Relaxed point defects in GdMnBi2 (P4/nmm)

Each is one defect in a periodic cell, named by the atoms that it adds and removes. Nearby atoms may have rearranged, and its site needn't be the most stable one. Unless it was free, the lattice is the bulk crystal's, which may come from another functional.

One Mn vacancy (Bi40Gd20Mn19, net moment 4 μB), relaxed in r2SCAN:
79
Lattice="-4.4405 8.881 0 8.881 4.4405 0 -13.3215 8.881 -21.6701" pbc="T T T"
Bi -12.208 12.213 -21.652
Bi -7.775 12.209 -21.656
Bi -5.547 14.432 -21.658
Bi -16.647 16.656 -21.656
Bi -12.214 16.652 -21.651
Bi -14.431 18.873 -21.651
Bi -9.995 18.873 -21.658
Gd -12.191 9.991 -19.085
Gd -7.793 9.989 -19.084
Gd -12.213 14.431 -19.1
Gd -7.804 14.416 -19.116
Gd -7.737 18.885 -19.116
Bi -5.551 12.21 -18.196
Bi -5.562 16.636 -18.163
Bi -9.979 16.665 -18.164
Bi -9.994 12.197 -18.036
Bi -14.429 16.665 -18.034
Mn -5.527 10.008 -16.258
Mn -7.722 12.246 -16.26
Mn -3.382 12.178 -16.259
Mn -5.575 14.412 -16.258
Mn -7.772 16.654 -16.253
Mn -12.246 12.264 -16.246
Mn -10.011 14.456 -16.247
Mn -12.175 16.603 -16.246
Mn -5.532 18.846 -16.247
Bi -7.786 9.995 -14.469
Bi -3.317 14.431 -14.469
Bi -3.317 9.981 -14.342
Bi -12.212 14.434 -14.309
Bi -7.785 14.445 -14.344
Gd -5.565 7.805 -13.389
Gd -9.99 12.193 -13.421
Gd -5.551 12.213 -13.404
Gd -1.111 12.233 -13.421
Gd -5.537 16.62 -13.389
Bi -7.77 12.209 -10.853
Bi -3.331 12.214 -10.853
Bi -1.111 14.431 -10.854
Bi -5.552 5.546 -10.848
Bi -7.774 7.775 -10.848
Bi -3.331 7.77 -10.836
Bi -5.547 9.993 -10.833
Bi -1.111 9.994 -10.848
Bi -5.556 14.429 -10.834
Bi -3.327 16.647 -10.849
Gd -3.334 5.547 -8.297
Gd -7.772 9.99 -8.298
Gd -3.328 9.991 -8.297
Gd 1.109 9.99 -8.3
Gd -3.331 14.428 -8.298
Bi -5.551 7.769 -7.322
Bi -1.11 7.769 -7.323
Bi 3.329 7.768 -7.323
Bi -5.551 12.209 -7.323
Bi -1.11 12.21 -7.323
Mn -3.331 3.332 -5.418
Mn -1.11 5.549 -5.417
Mn 3.331 5.55 -5.417
Mn -3.33 7.771 -5.418
Mn 1.109 7.772 -5.418
Mn -5.55 9.99 -5.416
Mn -1.11 9.989 -5.419
Mn 3.332 9.989 -5.417
Mn -3.331 12.213 -5.418
Mn 1.11 12.214 -5.418
Bi -3.331 5.553 -3.512
Bi 1.11 5.552 -3.513
Bi 5.551 5.553 -3.512
Bi -3.328 9.992 -3.512
Bi 1.11 9.994 -3.513
Gd -1.107 3.331 -2.538
Gd -1.107 7.774 -2.537
Gd 3.328 7.776 -2.538
Gd -1.111 12.214 -2.537
Gd 3.331 12.214 -2.534
Bi -1.107 5.547 -0.002
Bi 3.328 5.556 -0.002
Bi 5.551 7.772 0.001
